Relaxed crystal structures

Na2LaAlS4 (I-42m), relaxed in r2SCAN:
{"group": "I-42m", "cell": {"a": 7.203, "c": 7.153}, "sites": [["La", "2a", 0, 0, 0], ["Al", "2b", 0, 0, 0.5], ["Na", "4d", 0, 0.5, 0.25], ["S", "8i", 0.1797, 0.1797, 0.3151]]}

Li2LaAlS4 (I-42m), relaxed in r2SCAN:
{"group": "I-42m", "cell": {"a": 6.538, "c": 7.48}, "sites": [["La", "2a", 0, 0, 0], ["Al", "2b", 0, 0, 0.5], ["Li", "4d", 0, 0.5, 0.25], ["S", "8i", 0.2011, 0.2011, 0.3315]]}

Li2BaSiS4 (I-42m), relaxed in PBEsol:
{"group": "I-42m", "cell": {"a": 6.552, "c": 7.92}, "sites": [["Ba", "2a", 0, 0, 0], ["Si", "2b", 0, 0, 0.5], ["Li", "4d", 0, 0.5, 0.25], ["S", "8i", 0.1884, 0.1884, 0.3446]]}

LiBa2AlS4 (P21/m), relaxed in r2SCAN:
{"group": "P2_1/m", "cell": {"a": 7.235, "b": 6.989, "c": 8.251, "beta": 106.52}, "sites": [["Ba", "2e", 0.7603, 0.75, 0.4408], ["Ba", "2e", 0.7413, 0.75, 0.9355], ["Li", "2e", 0.2161, 0.75, 0.8048], ["Al", "2e", 0.2202, 0.75, 0.3027], ["S", "2e", 0.3903, 0.75, 0.5794], ["S", "2e", 0.3994, 0.75, 0.1162], ["S", "4f", 1.0137, 0.5035, 0.2467]]}

LiBe2BS4 (I-4), relaxed in r2SCAN:
{"group": "I-4", "cell": {"a": 4.856, "c": 9.839}, "sites": [["Be", "2a", 0, 0, 0], ["Be", "2c", 0, 0.5, 0.25], ["Li", "2d", 0, 0.5, 0.75], ["B", "2b", 0, 0, 0.5], ["S", "8g", 0.2538, 0.2806, 0.1146]]}

Li2AcAlS4 (I-42m), relaxed in r2SCAN:
{"group": "I-42m", "cell": {"a": 6.599, "c": 7.717}, "sites": [["Ac", "2a", 0, 0, 0], ["Al", "2b", 0, 0, 0.5], ["Li", "4d", 0, 0.5, 0.25], ["S", "8i", 0.1987, 0.1987, 0.3345]]}

Li2MgThS4 (I-42m), relaxed in r2SCAN:
{"group": "I-42m", "cell": {"a": 6.495, "c": 7.493}, "sites": [["Th", "2a", 0, 0, 0], ["Mg", "2b", 0, 0, 0.5], ["Li", "4d", 0, 0.5, 0.25], ["S", "8i", 0.2267, 0.2267, 0.3341]]}

Li2YAlS4 (I-42m), relaxed in r2SCAN:
{"group": "I-42m", "cell": {"a": 6.488, "c": 7.105}, "sites": [["Y", "2a", 0, 0, 0], ["Al", "2b", 0, 0, 0.5], ["Li", "4d", 0, 0.5, 0.25], ["S", "8i", 0.2011, 0.2011, 0.3221]]}

Al2SiSeS4 (Imm2), relaxed in r2SCAN:
{"group": "Imm2", "cell": {"a": 3.591, "b": 16.965, "c": 5.992}, "sites": [["Si", "2a", 0, 0, 0.08], ["Se", "2b", 0, 0.5, 0.8234], ["Al", "4d", 0, 0.2107, -0.0083], ["S", "4d", 0, 0.093, 0.8433], ["S", "4d", 0, 0.2147, 0.3757]]}

Li2AcAlS4 (Ama2), relaxed in r2SCAN:
{"group": "Ama2", "cell": {"a": 10.34, "b": 10.466, "c": 6.381}, "sites": [["Ac", "4a", 0, 0, 0], ["Al", "4b", 0.25, 0.1433, 0.4261], ["Li", "8c", 0.1261, 0.2942, 0.9296], ["S", "8c", 0.0776, 0.2419, 0.2849], ["S", "4b", 0.25, 0.952, 0.26], ["S", "4b", 0.25, 0.1078, 0.7744]]}

Li2AcAlS4 (P3121), relaxed in r2SCAN:
{"group": "P3_121", "cell": {"a": 6.251, "c": 15.408}, "sites": [["Ac", "3a", 0.5381, 0, "1/3"], ["Al", "3b", 0.7286, 0, "5/6"], ["Li", "6c", 0.6753, 0.0951, 0.0908], ["S", "6c", 0.9674, 0.5018, 0.0503], ["S", "6c", 0.6638, 0.7728, 0.1698]]}
